Relaxed structures: amorphous SiO2/HfO2 with an oxide layer of 50% Li and 50% Tc

Each slab has the added oxide between SiO2 below and HfO2 above. Learned potentials melted, quenched and relaxed it. DFT then relaxed only its middle, for up to 12 steps.

A slab (Hf24Li4O112Si24Tc4), relaxed in r2SCAN:
168
Lattice="10.5 0 0 0 10.5 0 0 0 30" pbc="T T F"
O 9.397 2.346 5.242
O 8.346 4.826 5.25
O 0.727 4.237 5.276
Si 9.644 3.925 5.644
O 1.41 1.772 5.712
O 10.32 10.194 5.733
O 3.377 3.662 5.92
O 6.551 6.678 5.856
Si 10.37 1.303 6.028
Si 1.814 3.294 6.123
O 2.364 9.515 6.237
Si 7.235 5.285 6.366
O 6.019 4.172 6.511
O 4.699 8.564 6.461
Si 0.819 9.331 6.688
O 4.219 6.012 6.781
Si 5.361 7.169 6.848
Si 4.443 4.417 6.904
O 0.429 7.787 7.017
O 9.6 4.135 7.231
Si 3.451 9.07 7.366
O 9.992 1.498 7.61
O 1.483 3.366 7.721
O 7.773 5.666 7.876
O 2.749 7.837 8.203
O 0.869 9.965 8.188
Si 0.24 4.218 8.35
O 4.112 3.984 8.428
Si 1.226 7.245 8.365
O 5.928 7.349 8.376
O 4.053 10.207 8.368
O 0.948 5.666 8.461
Si 10.428 0.563 8.863
Si 7.173 6.573 9.079
O 9.039 10.437 9.398
Si 4.756 0.333 9.684
O 6.381 0.347 9.691
O 9.939 3.704 9.66
O 4.248 1.839 9.764
Si 3.742 3.347 9.847
O 8.228 7.603 9.787
O 0.869 7.813 9.845
O 0.78 1.19 10.025
O 2.174 3.369 10.314
O 6.678 5.583 10.261
Si 7.845 0.357 10.407
O 8.257 1.88 10.909
O 4.471 4.101 11.045
O 4.179 10.109 11.019
Si 1.35 2.226 11.109
Si 9.259 3.185 11.057
Si 1.003 7.994 11.444
Si 8.426 8.114 11.351
O 7.804 9.628 11.494
O 8.519 4.426 11.75
Si 7.249 5.439 11.779
O 0.076 2.781 11.935
O 9.952 8.209 11.874
O 2.332 1.369 12.039
O 1.897 9.276 11.965
O 1.676 6.689 12.107
Si 3.031 10.413 12.117
O 7.675 6.953 12.236
Si 4.638 4.24 12.637
O 6.169 4.756 12.754
O 3.68 5.368 13.236
O 4.378 2.799 13.368
Si 2.341 6.247 13.546
O 3.822 0.088 13.571
O 1.296 5.048 14.071
Si 4.498 1.452 14.267
O 2.525 7.432 14.555
O 9.087 10.387 14.626
O 9.622 3.551 14.652
O 6.029 1.292 14.751
O 9.584 6.347 14.791
O 5.39 7.838 14.793
Li 3.703 8.787 14.752
O 6.922 5.519 15.05
Tc 10.393 4.956 15.24
O 3.815 1.561 15.769
Li 7.647 3.844 15.773
Tc 6.359 6.907 15.835
Tc 9.394 0.728 16.028
O 0.536 1.337 15.978
O 8.098 1.868 16.28
O 7.686 7.849 16.358
O 0.355 8.072 16.49
O 0.922 5.01 16.681
Hf 5.846 1.508 16.754
O 8.936 4.713 16.768
O 2.553 9.676 16.822
O 5.601 10.025 17.139
O 5.939 3.487 17.241
O 5.463 6.348 17.221
Hf 2.331 1.423 17.28
O 9.214 10.149 17.354
O 2.541 3.298 17.528
Tc 1.677 8.307 17.467
O 2.641 6.895 17.588
Li 7.412 9.246 17.575
O 6.862 1.113 18.61
O 3.978 1.228 18.584
Hf 1.962 4.794 18.623
Hf 9.214 5.013 18.613
O 0.913 1.077 18.66
Hf 5.958 4.734 18.744
O 7.515 6.176 18.835
O 0.345 6.294 18.787
O 3.975 5.339 19.12
O 1.134 8.821 19.068
Hf 5.27 10.056 19.091
O 0.172 3.739 19.216
Li 9.807 10.2 19.312
O 7.849 3.709 19.382
O 6.77 8.849 19.398
O 3.918 8.662 19.546
O 5.53 3.329 20.215
Hf 7.312 2.045 20.269
Hf 0.645 2.113 20.313
O 2.362 3.472 20.27
O 9.264 8.641 20.324
Hf 3.866 2.206 20.436
Hf 3.967 6.939 20.372
Hf 0.285 7.398 20.443
Hf 7.612 7.422 20.407
O 9.234 1.253 20.696
O 2.116 6.348 20.85
O 5.587 0.774 20.861
O 9.254 6.094 20.887
O 5.809 6.307 20.875
O 2.259 0.955 20.955
O 0.455 2.112 22.52
O 3.961 2.108 22.518
O 7.462 2.11 22.519
O 0.454 7.363 22.532
O 3.961 7.359 22.53
O 7.462 7.362 22.531
O 0.464 4.836 22.726
O 3.963 4.834 22.722
O 7.465 4.835 22.723
O 0.462 10.083 22.719
O 3.963 10.081 22.715
O 7.464 10.081 22.719
Hf 2.213 0.697 23.001
Hf 5.714 0.696 23.001
Hf 9.212 0.699 23.004
Hf 2.213 5.949 23.015
Hf 5.715 5.948 23.015
Hf 9.213 5.952 23.018
Hf 0.463 3.36 24.107
Hf 3.963 3.359 24.104
Hf 7.464 3.358 24.107
Hf 0.462 8.616 24.114
Hf 3.963 8.615 24.11
Hf 7.463 8.614 24.113
O 2.212 2.066 24.472
O 5.713 2.065 24.473
O 9.211 2.067 24.479
O 2.217 4.507 24.538
O 5.713 4.505 24.537
O 9.215 4.508 24.539
O 2.21 7.32 24.485
O 5.712 7.319 24.487
O 9.21 7.32 24.493
O 2.214 9.762 24.532
O 5.712 9.761 24.533
O 9.213 9.763 24.535

A slab (Hf24Li4O112Si24Tc4), relaxed in r2SCAN:
168
Lattice="10.5 0 0 0 10.5 0 0 0 30" pbc="T T F"
O 6.332 1.3 5.242
O 9.19 0.723 5.263
O 3.861 0.31 5.406
O 1.359 10.039 5.489
O 3.289 8.157 5.669
O 3.444 5.372 5.822
Si 7.74 1.018 6.017
Si 10.483 0.13 6.134
Si 4.929 1.329 6.096
Si 2.856 9.693 6.052
O 4.402 2.863 6.176
Si 3.821 6.833 6.448
O 5.456 6.79 6.466
O 7.414 4.981 6.735
O 1.947 3.514 6.821
Si 3.469 4.04 6.771
O 8.003 7.577 6.831
O 7.447 10.14 6.798
O 0.426 1.409 7.004
O 7.867 2.301 7.003
O 9.841 3.925 6.97
O 9.927 9.384 7.007
Si 6.879 6.454 7.16
Si 0.567 2.962 7.396
Si 8.284 3.799 7.431
Si 8.409 9.022 7.436
O 5.157 0.792 7.63
O 3.045 9.826 7.682
O 3.082 6.84 7.927
O 3.98 4.497 8.277
O 5.314 8.679 8.45
Si 4.472 10.071 8.455
O 6.716 6.516 8.779
O 0.556 2.949 9.014
O 8.104 3.951 9.023
O 8.279 9.181 9.028
Si 3.457 5.796 9.102
Si 5.719 7.521 9.545
O 7.495 1.363 9.76
Si 7.279 2.886 9.953
O 2.204 5.354 9.986
O 4.202 10.423 10.015
O 5.713 3.478 10.067
O 4.49 6.612 10.064
O 2.819 2.147 10.263
Si 1.21 2.427 10.366
Si 8.1 8.672 10.533
O 9.209 7.512 10.696
O 0.541 0.999 10.781
O 6.566 8.189 10.76
Si 3.674 1.028 11.067
O 0.961 8.829 11.301
Li 7.271 0.861 11.503
O 1.029 3.577 11.501
Si 1.711 5.056 11.495
O 7.317 3.005 11.742
Si 5.652 3.174 11.666
Si 10.471 7.572 11.706
O 4.957 1.685 11.819
O 0.55 6.118 11.816
O 8.345 9.715 11.835
Si 1.068 10.378 11.823
O 2.631 0.294 12.142
O 2.862 5.289 12.558
O 5.239 4.31 12.686
O 0.049 10.476 13.109
Li 7.972 4.021 13.248
O 9.844 7.968 13.151
Si 9.262 9.474 13.21
Si 3.821 4.432 13.581
O 3.298 2.977 13.753
Li 2.695 1.43 14.243
O 5.984 1.042 14.518
O 9.265 3.669 14.554
O 8.476 9.584 14.602
O 1.06 2.221 14.939
O 6.832 4.84 14.89
O 4.088 5.352 14.883
O 1.131 4.946 15.169
O 2.099 9.725 15.16
Tc 0.206 3.579 15.459
O 8.04 7.067 15.589
Si 8.555 8.553 15.894
O 3.714 1.407 16.005
Tc 5.353 0.979 16.076
O 10.225 8.309 16.195
O 0.048 0.427 16.408
Tc 7.008 5.603 16.39
Tc 1.006 9.571 16.429
O 5.419 9.843 16.633
O 5.772 7.019 16.71
Hf 3.864 5.819 16.778
O 2.692 7.402 17.002
O 6.263 2.073 17.096
O 10.399 3.376 17.197
O 8.383 4.991 17.157
O 7.906 9.276 17.166
O 2.976 4.156 17.448
O 5.806 4.633 17.407
O 1.757 9.685 17.995
Hf 6.303 8.553 18.234
O 4.351 1.522 18.819
O 4.321 6.543 18.802
O 7.657 7.21 18.849
O 0.997 1.644 18.889
Hf 2.699 2.896 18.921
Hf 2.774 7.952 18.973
O 8.031 2.226 19.103
Hf 5.986 2.914 19.104
O 0.832 7.267 19.071
O 4.464 9.157 19.061
Hf 9.948 3.05 19.202
Li 9.631 8.229 19.336
O 6.728 9.906 19.707
O 1.283 4.087 19.786
O 4.213 3.806 19.923
O 9.413 4.804 19.94
O 6.525 4.592 20.11
O 9.682 9.988 20.06
Hf 4.31 0.243 20.355
Hf 8.052 0.631 20.427
Hf 0.709 5.907 20.442
Hf 7.867 6.077 20.421
Hf 0.957 0.37 20.467
Hf 4.646 5.654 20.515
O 2.494 9.592 20.459
O 2.722 6.679 20.838
O 2.71 1.637 20.906
O 6.094 1.72 20.851
O 9.82 1.908 20.955
O 6.096 7.016 21.014
O 9.592 7.095 21.018
O 0.916 0.565 22.581
O 4.413 0.566 22.582
O 7.915 0.565 22.582
O 0.917 5.816 22.585
O 4.414 5.815 22.586
O 7.912 5.817 22.585
O 0.914 3.087 22.773
O 4.415 3.088 22.778
O 7.915 3.088 22.776
O 0.914 8.337 22.776
O 4.417 8.34 22.775
O 7.913 8.337 22.779
Hf 2.664 1.97 23.066
Hf 6.164 1.97 23.066
Hf 9.664 1.969 23.066
Hf 2.665 7.22 23.069
Hf 6.163 7.218 23.072
Hf 9.664 7.219 23.07
Hf 0.915 4.553 24.164
Hf 4.414 4.554 24.167
Hf 7.914 4.553 24.165
Hf 0.915 9.804 24.162
Hf 4.416 9.804 24.163
Hf 7.915 9.803 24.165
O 2.663 0.594 24.539
O 6.165 0.588 24.533
O 9.664 0.589 24.535
O 2.664 5.844 24.541
O 6.161 5.839 24.541
O 9.665 5.84 24.539
O 2.662 3.402 24.593
O 6.165 3.398 24.595
O 9.665 3.4 24.593
O 6.164 8.648 24.6
O 9.665 8.65 24.596
O 2.666 8.654 24.592

A slab (Hf24Li4O112Si24Tc4), relaxed in r2SCAN:
168
Lattice="10.5 0 0 0 10.5 0 0 0 30" pbc="T T F"
O 3.067 4.83 5.239
O 4.667 7.1 5.308
O 5.625 4.54 5.359
O 2.52 8.545 5.435
O 5.421 1.825 5.62
O 1.335 2.779 5.649
O 0.708 10.421 5.692
Si 4.436 5.567 5.753
O 0.04 7.7 5.769
O 4.965 9.688 5.752
O 9.241 5.176 5.88
Si 4.02 8.399 6.044
O 3.071 0.876 6.141
O 7.597 3.036 6.118
Si 5.995 3.208 6.224
Si 1.106 8.886 6.152
Si 1.522 1.25 6.255
Si 2.011 4.146 6.281
Si 4.64 0.647 6.386
Si 10.241 6.297 6.547
O 1.077 5.396 6.735
Si 8.636 4.002 6.849
O 4.352 5.691 7.374
O 9.753 3.099 7.59
O 2.792 3.655 7.635
O 5.402 3.393 7.748
O 3.855 8.33 7.673
O 1.115 1.322 7.8
O 1.316 8.785 7.779
O 5.012 0.699 7.97
O 7.817 4.798 8.005
O 9.558 6.74 7.967
Si 4.153 4.334 8.233
Si 10.461 2.067 8.608
Si 2.661 8.774 8.696
Si 8.626 5.834 8.935
O 9.5 0.921 9.259
O 2.948 10.253 9.276
Si 4.327 0.585 9.407
O 0.683 2.84 9.84
O 4.089 4.745 9.773
O 9.527 4.895 9.91
O 7.681 6.714 9.914
O 2.647 7.807 9.993
O 3.915 2 10.1
O 5.351 10.333 10.408
Si 9.63 0.164 10.693
O 0.105 9.347 10.671
O 8.215 10.159 11.236
Si 4.387 5.08 11.328
Si 0.617 2.612 11.427
O 0.089 6.661 11.416
Si 9.779 5.276 11.454
O 5.853 5.689 11.514
Si 7.235 6.484 11.481
Si 2.977 7.745 11.597
O 10.204 1.313 11.736
Si 3.641 2.246 11.693
O 3.332 6.182 11.882
Si 0.174 8.227 11.881
O 2.071 2.394 12.047
Si 5.008 10.099 11.98
O 4.302 3.664 12.123
O 4.182 8.716 12.065
O 10.492 3.966 12.167
O 8.355 5.513 12.191
O 7.14 7.882 12.236
O 4.169 0.923 12.471
O 7.081 2.148 12.502
O 1.694 8.263 12.454
Si 7.93 9.29 12.609
O 9.464 8.567 12.877
O 6.339 10.06 12.899
O 8.332 10.386 13.949
Tc 7.299 1.374 13.968
Li 10.198 3.802 14.198
O 5.874 1.326 14.846
O 10.196 5.773 14.765
O 8.34 2.49 14.906
O 4.837 7.33 15.14
O 8.059 7.388 15.32
O 0.843 3.292 15.648
Tc 9.123 6.286 15.988
O 8.294 4.833 16.537
O 4.829 9.585 16.622
Tc 4.809 7.88 16.72
O 3.127 4.175 16.918
O 2.622 1.494 16.975
Tc 1.887 3.053 16.996
Hf 8.251 2.781 17.067
Li 4.877 0.902 17.297
O 9.989 7.009 17.293
O 9.749 1.66 17.429
O 3.288 7.309 17.38
O 6.562 1.927 17.485
O 6.254 7.21 17.453
Li 1.385 10.002 17.908
O 1.06 3.302 18.528
O 8.315 3.163 19.083
O 1.278 8.476 19.142
O 4.773 8.442 19.25
O 1.231 0.678 19.332
O 4.819 0.814 19.313
O 8.286 5.877 19.324
O 8.287 8.334 19.314
O 8.289 0.597 19.442
O 1.296 5.931 19.377
O 4.747 5.893 19.399
Hf 10.032 1.76 19.5
Hf 6.593 1.732 19.561
Hf 3.017 7.215 19.581
Hf 10.038 7.197 19.617
Hf 6.525 7.206 19.651
Li 3.032 1.664 19.869
O 3.057 3.473 20.493
O 6.326 3.41 20.631
Hf 8.294 4.539 20.744
O 10.162 3.37 20.789
Hf 1.348 4.543 20.808
Hf 1.319 9.815 20.848
Hf 4.723 9.851 20.803
Hf 4.684 4.597 20.88
Hf 8.294 9.675 20.881
O 3.012 8.589 21.038
O 6.491 8.621 21.087
O 10.086 8.584 21.078
O 6.52 0.621 21.311
O 10.03 0.617 21.296
O 3.001 5.92 21.326
O 6.575 5.872 21.29
O 9.989 5.875 21.263
O 3.027 0.561 21.356
O 1.277 4.717 22.96
O 4.774 4.715 22.962
O 8.274 4.716 22.96
O 1.276 9.967 22.959
O 4.775 9.965 22.96
O 8.276 9.966 22.957
O 1.277 1.994 23.153
O 4.777 1.993 23.154
O 8.276 1.993 23.153
O 1.277 7.243 23.154
O 4.776 7.242 23.157
O 8.277 7.242 23.153
Hf 3.026 0.88 23.444
Hf 6.526 0.88 23.442
Hf 10.027 0.881 23.442
Hf 3.025 6.129 23.446
Hf 6.526 6.129 23.445
Hf 10.027 6.13 23.444
Hf 1.277 3.465 24.543
Hf 4.777 3.465 24.544
Hf 8.276 3.465 24.544
Hf 1.277 8.717 24.544
Hf 4.777 8.715 24.544
Hf 8.277 8.716 24.541
O 3.023 4.76 24.92
O 6.526 4.761 24.919
O 10.026 4.759 24.916
O 3.024 10.01 24.917
O 6.527 10.011 24.916
O 10.025 10.009 24.914
O 3.027 2.318 24.968
O 6.526 2.32 24.968
O 10.026 2.318 24.967
O 3.026 7.569 24.969
O 6.528 7.571 24.967
O 10.027 7.569 24.968

A slab (Hf24Li4O112Si24Tc4), relaxed in r2SCAN:
168
Lattice="10.5 0 0 0 10.5 0 0 0 30" pbc="T T F"
O 4.816 9.271 5.272
O 5.303 1.534 5.398
O 2.946 6.941 5.495
O 7.318 10.379 5.483
O 1.127 8.597 5.586
O 5.71 4.229 5.699
Si 5.718 0.02 5.846
O 1.994 0.681 5.915
O 5.503 6.865 5.98
Si 4.252 7.87 5.988
O 0.053 6.23 6.062
O 3.381 3.003 6.246
O 7.854 5.862 6.198
Si 1.434 7.113 6.181
O 9.991 10.393 6.189
Si 5.011 2.874 6.28
O 0.699 2.908 6.355
Si 1.025 9.971 6.414
Si 8.499 0.38 6.495
O 8.59 2.023 6.473
Si 6.28 5.552 6.486
Si 2.096 2.129 6.671
Si 9.253 5.872 7.03
Si 9.8 2.844 7.202
O 5.594 0.103 7.469
O 3.852 8.416 7.454
O 9.397 4.352 7.569
O 5.571 2.79 7.825
O 1.685 7.072 7.8
O 1.512 9.627 7.944
O 8.112 10.235 7.938
O 6.005 5.307 8.087
O 2.183 1.842 8.276
O 9.069 6.907 8.293
Si 2.499 8.381 8.336
O 10.091 1.973 8.539
Si 6.66 10.375 8.65
Si 5.738 3.947 8.963
Si 0.975 1.642 9.375
O 6.075 9.101 9.424
O 3.151 8.178 9.737
O 6.925 1.011 9.789
O 4.339 4.167 9.839
Si 9.181 7.21 9.934
O 6.881 3.813 10.085
O 1.059 0.237 10.247
O 10.371 8.328 10.266
O 1.083 2.889 10.387
O 7.749 7.682 10.643
O 9.528 5.822 10.664
Si 6.452 8.637 10.919
Si 0.813 9.352 11.149
Si 3.451 7.764 11.246
Si 7.366 0.924 11.355
Si 3.924 4.617 11.353
O 3.382 6.15 11.449
O 5.035 8.111 11.578
O 8.933 1.202 11.687
Si 6.771 3.725 11.71
O 2.166 8.627 11.831
O 6.931 9.92 11.833
Si 1.213 3.254 11.945
O 6.587 2.148 12.085
O 2.799 3.701 12.104
O 5.332 4.408 12.224
Si 9.412 5.379 12.252
O 0.229 4.412 12.442
O 8.055 4.403 12.362
O 0.047 9.85 12.481
Si 10.059 0.862 12.831
O 0.822 1.903 12.774
O 9.357 6.575 13.256
Li 4.991 4.014 14.201
O 9.481 0.811 14.323
O 2.881 7.716 14.322
Li 8.79 7.85 14.318
O 6.273 2.511 14.803
O 6.022 5.558 14.876
O 3.381 1.253 15.071
O 3.181 3.859 15.566
O 1.367 9.732 15.66
Tc 2.557 8.41 15.796
O 6.253 10.421 15.892
O 0.901 2.123 16
O 8.335 6.434 16.03
O 3.919 9.559 15.951
Tc 2.632 2.338 16.094
O 9.376 8.934 16.077
Hf 10.065 0.28 16.166
Tc 6.659 1.57 16.167
Tc 6.606 5.901 16.429
O 1.249 7.229 16.383
O 8.353 1.559 16.648
O 6.208 7.681 16.685
O 7.386 4.236 16.885
Hf 9.898 7.257 17.03
O 3.588 7.565 17.202
O 5.664 2.087 17.427
O 5.148 5.442 17.39
Hf 5.117 9.152 17.576
O 3.007 1.987 17.769
O 10.285 0.365 18.191
O 2.529 4.658 18.246
O 9.992 5.49 18.411
O 7.338 6.174 18.527
O 3.405 10.017 18.648
O 6.498 10.181 18.636
Hf 8.193 4.244 18.728
Hf 3.715 6.112 18.742
O 9.952 8.12 18.762
O 9.741 2.939 19.085
Hf 0.938 4.14 19.194
Li 8.408 9.366 19.228
O 4.968 7.935 19.411
O 7.138 2.881 19.615
O 2.297 7.298 19.57
Hf 3.152 1.299 19.84
Hf 10.236 1.153 19.941
Hf 6.431 1.074 20.076
O 4.731 2.31 20.087
O 1.479 2.402 20.086
Hf 9.779 6.758 20.202
Hf 6.568 6.892 20.199
Li 5.66 3.796 20.295
Hf 3.109 8.875 20.259
O 4.934 5.484 20.409
O 8.393 0.388 20.541
O 8.3 5.32 20.62
O 8.169 7.97 20.576
O 1.526 10.317 20.589
O 0.911 5.345 20.675
O 4.664 10.38 20.735
O 6.531 1.349 22.272
O 10.036 1.348 22.276
O 3.035 1.353 22.27
O 3.037 6.603 22.278
O 6.533 6.599 22.281
O 10.032 6.598 22.281
O 3.03 4.076 22.473
O 6.531 4.075 22.472
O 10.036 4.072 22.472
O 3.031 9.327 22.476
O 6.534 9.322 22.471
O 10.032 9.323 22.468
Hf 1.283 5.187 22.765
Hf 4.782 5.189 22.766
Hf 8.285 5.189 22.763
Hf 1.281 10.439 22.757
Hf 4.784 10.437 22.759
Hf 8.282 10.438 22.758
Hf 3.032 2.6 23.858
Hf 6.531 2.601 23.856
Hf 10.033 2.602 23.859
Hf 3.032 7.853 23.862
Hf 6.534 7.851 23.863
Hf 10.033 7.855 23.86
O 1.29 1.306 24.231
O 4.784 1.306 24.23
O 8.276 1.31 24.228
O 1.289 6.559 24.234
O 4.783 6.556 24.24
O 8.285 6.559 24.236
O 1.281 3.747 24.291
O 4.779 3.747 24.286
O 8.284 3.749 24.283
O 1.278 9 24.285
O 4.784 8.996 24.284
O 8.284 9 24.284

A slab (Hf24Li4O112Si24Tc4), relaxed in r2SCAN:
168
Lattice="10.5 0 0 0 10.5 0 0 0 30" pbc="T T F"
O 3.835 1.949 5.319
O 5.42 7.312 5.318
O 4.566 9.791 5.402
O 7.179 9.641 5.48
O 4.214 4.76 5.566
O 2.009 0.063 5.753
O 0.617 8.298 5.81
O 9.753 10.49 5.811
O 0.619 5.64 5.946
O 2.869 7.014 5.857
Si 5.799 8.831 5.884
Si 3.579 0.453 5.963
Si 4.319 6.324 6.062
O 7.817 1.751 6.169
Si 3.627 3.347 6.165
Si 8.202 0.136 6.292
O 2.006 3.444 6.343
Si 0.658 9.84 6.308
Si 1.352 7.005 6.406
O 9.778 3.491 6.453
Si 0.667 4.243 6.776
Si 8.435 2.931 7.153
O 3.978 0.544 7.541
O 5.976 8.555 7.477
O 4.425 3.103 7.561
O 7.401 4.099 7.676
O 4.625 6.351 7.664
O 0.725 9.852 7.917
O 8.092 10.269 7.886
O 1.272 7.04 8.039
Si 4.677 1.736 8.399
O 1.738 1.855 8.431
O 0.771 4.534 8.374
O 8.822 2.155 8.52
Si 5.634 7.336 8.49
O 6.238 1.427 8.723
O 9.27 6.037 8.653
Si 7.788 0.97 8.935
Si 7.904 5.147 8.851
O 6.863 6.361 8.94
Si 0.39 6.028 8.992
Si 0.945 9.319 9.443
O 3.808 1.814 9.787
Li 8.641 7.708 9.754
O 5.012 8.038 9.79
O 10.387 8.234 9.831
O 2.523 9.002 9.869
Tc 1.845 1.742 10.108
O 8.04 4.306 10.209
O 0.755 0.292 10.268
O 7.897 0.437 10.456
O 0.797 5.877 10.537
O 1.012 3.084 10.636
Si 3.863 8.696 10.722
O 8.257 7.264 11.525
O 4.472 10.028 11.454
O 2.622 1.376 11.833
O 3.613 7.514 11.831
Si 8.562 0.438 11.958
O 5.188 2.267 11.954
Hf 8.602 3.757 11.972
O 9.579 9.685 12.043
O 9.185 1.918 12.108
Si 0.594 5.95 12.134
Si 4.153 0.976 12.161
O 4.596 5.004 12.245
Si 9.242 8.139 12.429
O 10.021 4.866 12.65
Si 3.534 6.151 12.665
O 0.177 7.407 12.689
Si 5.351 3.645 12.818
O 2.047 5.567 12.767
O 6.91 4.067 12.936
Li 7.141 6.926 13.007
O 7.586 0.185 13.244
O 4.176 0.772 13.791
O 8.321 8.23 13.832
O 3.876 6.601 14.248
O 4.702 3.334 14.268
Si 7.998 9.7 14.534
Si 4.261 1.912 14.936
O 9.367 10.132 15.279
O 1.231 7.103 15.389
O 6.738 9.667 15.524
O 2.766 2.226 15.583
O 6.721 6.33 15.697
Tc 2.764 6.51 15.696
O 5.192 1.532 16.162
O 2.622 4.92 16.169
O 1.27 0.271 16.26
O 0.246 3.057 16.375
O 8.334 4.339 16.636
Tc 1.441 1.898 16.84
O 5.44 4.302 16.891
Tc 6.846 5.229 16.955
O 3.463 7.445 16.967
Hf 6.434 0.238 17.212
Hf 9.891 10.032 17.214
O 8.286 0.889 17.413
O 8.855 8.359 17.439
Li 4.582 2.622 17.796
Hf 9.03 2.856 18.034
Li 10.336 7.246 17.965
O 0.139 1.36 18.164
O 2.514 2.284 18.21
O 0.953 8.995 18.332
O 6.852 6.154 18.464
O 1.246 6.165 18.579
O 6.349 9.264 18.586
O 5.367 1.097 18.712
O 7.232 3.03 18.663
Hf 2.642 7.614 19.035
O 9.874 4.017 19.316
Hf 8.09 8.338 19.298
O 3.483 9.307 19.57
O 4.388 3.558 19.657
O 4.044 6.421 19.653
O 9.303 9.857 19.665
O 9.344 6.901 19.779
Hf 6.01 2.489 20.249
Hf 0.285 5.547 20.175
Hf 5.177 10.071 20.238
Hf 2.792 2.536 20.328
Hf 0.675 9.672 20.276
Hf 5.753 5.988 20.382
O 1.546 0.878 20.724
O 6.661 7.755 20.748
O 6.856 0.74 20.849
O 1.785 4.237 20.833
O 1.496 7.808 20.754
O 4.2 1.201 20.864
O 6.756 4.344 20.855
O 0.315 2.553 22.448
O 5.56 2.569 22.446
O 0.319 6.056 22.449
O 5.564 6.059 22.447
O 0.312 9.562 22.442
O 5.562 9.556 22.439
O 2.839 2.563 22.646
O 8.089 2.562 22.641
O 2.842 6.06 22.642
O 8.094 6.057 22.636
O 2.839 9.561 22.634
O 8.086 9.558 22.645
Hf 1.724 0.81 22.928
Hf 6.976 0.811 22.928
Hf 1.726 4.311 22.934
Hf 6.973 4.311 22.931
Hf 1.726 7.811 22.926
Hf 6.975 7.806 22.927
Hf 4.31 2.562 24.032
Hf 9.56 2.558 24.03
Hf 4.311 6.061 24.032
Hf 9.559 6.057 24.029
Hf 4.31 9.56 24.022
Hf 9.562 9.557 24.027
O 0.353 0.806 24.402
O 5.602 0.812 24.395
O 0.353 4.306 24.404
O 5.604 4.314 24.406
O 0.353 7.813 24.396
O 5.604 7.811 24.399
O 3.163 0.809 24.453
O 8.413 0.811 24.455
O 3.162 4.314 24.463
O 8.412 4.311 24.458
O 3.163 7.814 24.453
O 8.413 7.804 24.455
